Computed properties of BaCa3Sn2Sb4 (C2)

This crystal was built from Ba2SnBi2 (Immm; itself a constructed crystal) by replacing Bi by Sb, then replacing 75% of the Ba by Ca in an ordered pattern.

Method
We optimised the atoms and lattice with plane-wave PBEsol in VASP, keeping the symmetry. We then ran the hybrid HSE06 (VASP) on the result. For comparison we relaxed it with the machine-learned potential PET-MAD-S 1.6.

Computing times, on virtual CPUs of a shared Intel Xeon server
Method | k-points | One run
PBEsol (VASP) | 5×5×4 | not given
v2-sregTM (VASP) | 5×5×4 | not given
r2SCAN (GPAW) | 5×5×4 | 36 min on 8 CPUs
HSE06 (VASP) | 6×6×4 | not given
PET-MAD-S 1.6 | n/a | under 1 s on 1 CPU
One run is the wall time to compute the 10-atom cell from scratch, at fixed geometry with those k-points, plus any analysis of its bands, orbitals and charges, which differs between methods. HSE06 (VASP) takes its exact exchange from every second k-point along each axis.

HSE06 tends to make a metal's bands too wide and its moments too large, so a GGA is often nearer to measurement. The density of states is a broadened average over interpolated bands, and can be 20% or more from the value at the Fermi level itself.

Structure
The crystal is monoclinic (C2). Its primitive cell in JSON:
{"lattice_angstrom": [[-2.2205, 3.6781, -4.6293], [2.2205, -3.6781, -4.6293], [-4.418, -7.338, 0.0]], "species": ["Sn", "Sn", "Ca", "Ca", "Ca", "Ba", "Sb", "Sb", "Sb", "Sb"], "fractional": [[0.7253, 0.2613, 0.7655], [0.2613, 0.7253, 0.2345], [0.7152, 0.7152, 0.0], [0.2259, 0.2259, 0.5], [0.7765, 0.7765, 0.5], [0.2868, 0.2868, 0.0], [0.1235, 0.8704, 0.8335], [0.6734, 0.3417, 0.3695], [0.3417, 0.6734, 0.6305], [0.8704, 0.1235, 0.1665]]}

Properties
Method | Formation energy (eV/atom) | Volume per atom (Å³) | Bulk modulus (GPa) | Density of states within 0.4 eV of E_F (states/eV per atom)
PBEsol | −0.734 | 30.13 | n/a | 0.42
HSE06 | n/a | n/a | n/a | 0.29
PET-MAD-S 1.6 | −0.806 | 31.25 | 40 | n/a

It has no band gap in PBEsol, and the states at the Fermi level are mainly Sb p and Sn p. It has none in HSE06 either.

Stability
At 0 K, PET-MAD-S 1.6 finds no imaginary vibration in a supercell of 80 atoms. Its PBEsol energy of mixing from Ba2SnSb2 and Ca2SnSb2 in the Immm structure is +20 meV/atom.